Relaxed surfaces of Be4SAs2 (P-4m2)

Miller indices refer to the conventional cell with roughly a = 3.6 Å, c = 15.4 Å. A slab's termination, or an adsorbate's site, needn't be the most stable one. Unless it was free, the lattice is the bulk crystal's, which may come from another functional.

A (102) slab (16 As, 32 Be and 8 S atoms), relaxed in r2SCAN+rVV10 with the first 20 atoms held:
56
Lattice="3.6409 0 0 0 17.0562 0 0 0 26.9073" pbc="T T F"
As 1.82 7.541 11.297
Be 0 16.846 11.664
As 0 4.295 11.778
Be 1.82 13.682 12.183
As 1.82 1.103 12.284
Be 1.82 5.455 12.326
As 0 14.913 12.765
Be 0 2.31 12.854
Be 0 10.838 12.854
S 1.82 11.881 13.346
Be 1.82 16.221 13.382
Be 1.82 7.995 13.525
Be 0 4.831 14.044
S 0 9.019 14.008
As 1.82 5.986 14.59
Be 0 15.291 14.957
As 0 2.74 15.07
Be 1.82 12.127 15.476
Be 1.82 3.901 15.618
As 1.82 16.605 15.577
Be 1.82 11.158 7.549
S 0 12.156 7.56
Be 0 7.924 7.812
As 1.82 9.027 7.879
As 0 5.832 8.397
Be 0 1.541 8.615
As 1.82 2.674 8.737
Be 1.82 6.944 9.046
As 0 16.495 9.248
Be 0 3.949 9.537
Be 1.82 15.326 9.523
Be 0 12.34 9.612
Be 1.82 0.862 10.09
S 1.82 13.408 10.147
Be 1.82 9.503 10.16
Be 0 6.419 10.648
S 0 10.543 10.742
Be 0 9.322 16.081
As 0 13.375 16.082
Be 0 0.814 16.23
S 1.82 10.374 16.618
Be 1.82 14.667 16.691
Be 1.82 6.416 16.799
S 0 7.485 17.162
Be 0 3.392 17.283
As 1.82 4.47 17.94
Be 0 13.659 18.27
As 0 1.265 18.5
Be 1.82 2.387 18.549
Be 1.82 10.591 18.747
Be 0 16.218 18.814
Be 0 8.257 19.042
As 1.82 15.036 19.086
As 0 11.818 19.606
Be 1.82 12.947 19.706
S 1.82 8.823 19.825

A (116) slab (24 As, 48 Be and 12 S atoms), relaxed in r2SCAN+rVV10:
84
Lattice="5.1491 0 0 0 21.829 0 0 0 23.3798" pbc="T T F"
As 3.984 5.311 6.716
As 4.005 1.685 6.844
As 3.763 9.249 6.838
As 3.778 12.884 6.973
S 3.82 19.718 7.224
Be 2.823 3.558 7.318
Be 5.104 3.567 7.252
Be 3.112 7.193 7.433
Be 2.68 11.115 7.363
Be 4.933 11.087 7.406
S 3.831 16.333 7.397
Be 4.7 21.499 7.564
Be 4.819 14.615 7.802
Be 4.821 18.04 7.805
Be 2.644 1.628 8.71
Be 5.119 5.43 8.712
As 1.282 7.286 8.738
Be 5.14 9.104 8.693
As 1.358 21.657 8.834
Be 0.011 1.768 8.906
Be 2.605 9.241 8.892
Be 2.548 19.709 8.875
As 1.359 3.575 8.958
As 1.25 11.029 9.026
Be 2.646 12.909 8.999
S 1.277 14.558 9.118
Be 2.563 16.277 9.061
S 1.293 18.013 9.079
As 3.855 1.738 10.748
As 3.877 5.512 10.67
Be 2.544 7.315 10.652
As 3.908 9.197 10.726
Be 0.071 21.666 10.734
Be 2.642 3.645 10.832
Be 0.083 7.399 10.779
S 3.835 12.81 10.811
S 3.853 16.239 10.825
Be 0.006 17.946 10.803
As 3.912 19.856 10.761
Be 5.12 11.129 10.9
Be 5.14 14.51 10.859
Be 2.564 21.739 10.859
Be 0.067 1.788 12.547
Be 5.138 5.522 12.521
Be 2.566 12.751 12.521
Be 2.545 16.132 12.48
As 1.281 3.694 12.631
Be 2.646 5.595 12.646
As 1.337 7.405 12.619
Be 2.58 9.315 12.577
S 1.279 11.023 12.554
S 1.261 14.451 12.568
Be 2.658 19.862 12.601
As 1.334 18.064 12.654
Be 5.118 19.946 12.728
As 1.302 21.749 12.71
S 3.868 9.248 14.301
Be 5.138 10.985 14.319
S 3.852 12.703 14.262
As 3.933 1.857 14.422
Be 0.071 14.352 14.381
As 3.825 16.232 14.354
Be 2.585 3.664 14.473
As 3.933 5.604 14.546
Be 5.122 7.552 14.505
Be 0.03 18.02 14.487
As 3.856 19.975 14.642
Be 2.544 0.002 14.668
Be 0.069 3.804 14.67
Be 2.566 18.158 14.686
Be 2.246 9.222 15.575
Be 2.245 12.646 15.578
Be 2.125 5.762 15.816
Be 0.538 20.068 15.947
S 1.257 10.928 15.983
Be 0.105 16.146 16.016
Be 2.359 16.174 15.974
Be 0.248 1.874 16.062
Be 2.53 1.865 16.128
S 1.245 7.544 16.156
As 1.204 14.378 16.407
As 1.43 3.747 16.536
As 1.188 18.012 16.542
As 1.409 0.121 16.664

A (100) slab (12 As, 24 Be and 6 S atoms), relaxed in r2SCAN+rVV10 with the first 14 atoms held:
42
Lattice="3.6409 0 0 0 15.4236 0 0 0 22.9824" pbc="T T F"
Be 0 0 10.581
S 1.82 1.153 10.581
Be 0 4.924 10.581
As 1.82 6.377 10.581
Be 0 7.712 10.581
Be 0 10.499 10.581
As 1.82 11.777 10.581
Be 1.82 2.285 12.401
As 0 3.647 12.401
Be 1.82 5.093 12.401
As 0 9.047 12.401
Be 1.82 10.33 12.401
Be 1.82 13.139 12.401
S 0 14.271 12.401
As 1.82 6.281 6.636
As 1.82 11.871 6.788
S 1.82 1.135 7.012
Be 0 5.104 7.096
Be 0 10.87 7.163
Be 0 7.406 7.374
Be 0 0.258 7.473
Be 1.82 10.418 8.568
As 0 3.648 8.692
As 0 9.089 8.69
Be 1.82 13.073 8.679
Be 1.82 2.235 8.756
Be 1.82 5.083 8.755
S 0 14.214 8.868
S 1.82 1.164 14.142
Be 0 4.971 14.219
Be 0 15.415 14.189
As 1.82 6.378 14.297
Be 0 7.856 14.338
As 1.82 11.729 14.275
Be 0 10.455 14.436
Be 1.82 2.607 15.546
Be 1.82 13.478 15.579
Be 1.82 9.994 15.799
Be 1.82 4.884 15.851
S 0 14.377 15.984
As 0 8.995 16.226
As 0 3.676 16.324

A (101) slab (12 As, 24 Be and 6 S atoms), relaxed in r2SCAN+rVV10 with the first 17 atoms held:
42
Lattice="3.6409 0 0 0 15.8475 0 0 0 26.2824" pbc="T T F"
Be 1.82 9.636 11.085
Be 0 3.956 11.615
Be 1.82 12.369 11.73
As 1.82 5.37 11.949
S 0 13.471 11.99
Be 0 6.669 12.255
Be 1.82 0.969 12.78
Be 0 9.382 12.896
As 0 2.295 13.093
As 1.82 10.625 13.189
Be 1.82 3.702 13.425
Be 0 14.175 14.027
As 0 7.55 14.334
S 1.82 15.297 14.292
Be 1.82 8.799 14.629
Be 0 3.12 15.158
Be 1.82 11.533 15.274
S 1.82 1.111 7.333
Be 0 0.239 7.628
S 0 14.263 8.574
Be 1.82 13.296 8.794
Be 1.82 1.881 9.286
As 0 3.313 9.383
As 1.82 11.335 9.51
Be 0 10.21 9.682
Be 1.82 4.249 10.075
Be 0 15.047 10.641
As 0 8.337 10.727
S 1.82 0.327 10.795
S 0 12.659 15.433
As 1.82 4.512 15.531
Be 0 5.951 15.906
Be 1.82 0.524 15.963
Be 0 8.652 16.363
As 1.82 9.817 16.782
As 0 1.313 16.86
Be 1.82 2.942 17.065
Be 1.82 7.919 17.807
As 0 6.801 18.033
Be 0 2.525 18.648
Be 0 4.809 18.746
As 1.82 3.546 19.349
